Relaxed structures: GaSb/In0.8125Al0.1875As on In0.555Ga0.445As(001)

Each layer is strained to the substrate's lattice, and an alloy is one quasirandom cell.

Bulk In0.8125Al0.1875As, strained in its (001) plane (In0.8125Al0.1875As), relaxed in r2SCAN+rVV10:
{"group": "C2", "cell": {"a": 11.786, "b": 11.786, "c": 12.243, "beta": 90.0}, "sites": [["Al", "2a", 0, 0.7456, 0], ["Al", "4c", 0.0001, 0.5022, 0.7524], ["As", "4c", 0.1127, 0.6248, 0.8753], ["As", "4c", 0.1187, 0.6189, 0.3673], ["As", "4c", 0.1191, 0.3812, 0.1324], ["As", "4c", 0.1195, 0.3821, 0.6346], ["As", "4c", 0.1199, 0.868, 0.1152], ["As", "4c", 0.1252, 0.1255, 0.8772], ["As", "4c", 0.1255, 0.8744, 0.623], ["As", "4c", 0.1261, 0.1251, 0.375], ["In", "2a", 0, 0.2549, 0], ["In", "2b", 0, 0.2549, 0.5], ["In", "2b", 0, 0.7453, 0.5], ["In", "4c", 0.0007, 0.9974, 0.2475], ["In", "4c", 0.2454, 0.5002, 0.5002], ["In", "4c", 0.2457, 0.4999, 0.9997], ["In", "4c", 0.2477, 0.7495, 0.7525], ["In", "4c", 0.248, 0.7505, 0.2479]]}

A superlattice of the two layers (5 Al, 24 As, 24 Ga, 19 In and 24 Sb atoms), relaxed in r2SCAN:
96
Lattice="8.334 0 0 0 8.334 0 0 0 37.2685" pbc="T T T"
Ga 4.187 4.19 0.801
Ga 8.312 4.184 0.794
Ga 4.187 8.316 0.799
Ga 8.313 8.314 0.753
Sb 2.081 4.19 2.35
Sb 2.072 8.31 2.334
Sb 6.252 4.17 2.395
Sb 6.262 8.33 2.378
Ga 2.081 2.081 3.899
Ga 6.254 2.08 3.947
Ga 2.079 6.253 3.942
Ga 6.255 6.254 3.956
Sb 0.013 2.082 5.506
Sb 4.156 2.08 5.5
Sb 0.004 6.252 5.524
Sb 4.164 6.254 5.517
Ga 0.004 0.004 7.089
Ga 4.163 0.003 7.087
Ga 0.004 4.163 7.087
Ga 4.164 4.163 7.084
Sb 2.084 0.001 8.666
Sb 6.251 0.002 8.661
Sb 2.083 4.166 8.666
Sb 6.252 4.165 8.661
Ga 2.082 2.082 10.241
Ga 6.252 2.082 10.24
Ga 2.082 6.252 10.242
Ga 6.252 6.252 10.241
Sb 0.001 2.077 11.82
Sb 4.166 2.084 11.809
Sb 0.002 6.257 11.825
Sb 4.165 6.251 11.815
Ga 0.003 0.004 13.417
Ga 4.164 0.004 13.387
Ga 0.003 4.163 13.39
Ga 4.163 4.163 13.387
Sb 2.103 0.011 14.99
Sb 6.231 0.005 14.973
Sb 2.084 4.156 14.968
Sb 6.249 4.162 14.951
Ga 6.228 2.093 16.545
Ga 2.106 6.242 16.539
Ga 6.23 6.242 16.527
Ga 2.105 2.092 16.584
Sb 8.312 2.068 18.097
Sb 4.173 6.165 18.128
Sb 8.329 6.265 18.052
Sb 4.19 2.171 18.174
Al 4.192 4.191 19.865
In 8.305 4.189 19.857
In 4.192 8.313 19.855
In 8.299 8.311 19.904
As 2.181 4.172 21.267
As 2.101 0 21.401
As 6.149 4.273 21.374
As 6.221 8.228 21.506
In 2.127 2.126 22.903
In 6.212 2.119 22.906
In 2.12 6.213 22.911
Al 6.211 6.212 22.917
As 8.235 6.231 24.321
As 0.004 2.092 24.41
As 4.265 6.143 24.441
As 4.167 2.187 24.532
Al 4.183 4.185 25.947
In 4.18 8.311 25.943
In 8.318 8.307 25.942
In 8.321 4.185 25.95
As 2.189 4.18 27.39
As 6.146 4.168 27.412
As 2.092 8.326 27.506
As 6.24 8.333 27.529
In 2.127 2.125 29.04
In 6.213 2.124 29.041
In 2.126 6.214 29.037
In 6.21 6.211 29.038
As -0.001 6.231 30.54
As 8.326 2.1 30.564
As 4.182 2.189 30.695
As 4.169 6.146 30.671
Al 4.186 4.184 32.146
In 8.312 4.181 32.14
In 4.186 8.321 32.136
In 8.308 8.318 32.107
As 2.072 0.002 33.649
As 2.182 4.169 33.56
As 6.15 4.268 33.652
As 6.256 8.232 33.74
In 2.101 2.111 35.169
In 6.235 2.105 35.159
In 2.098 6.227 35.174
Al 6.235 6.228 35.167
As 8.234 6.225 36.634
As 8.33 2.103 36.723
As 4.267 6.248 36.668
As 4.172 2.087 36.761
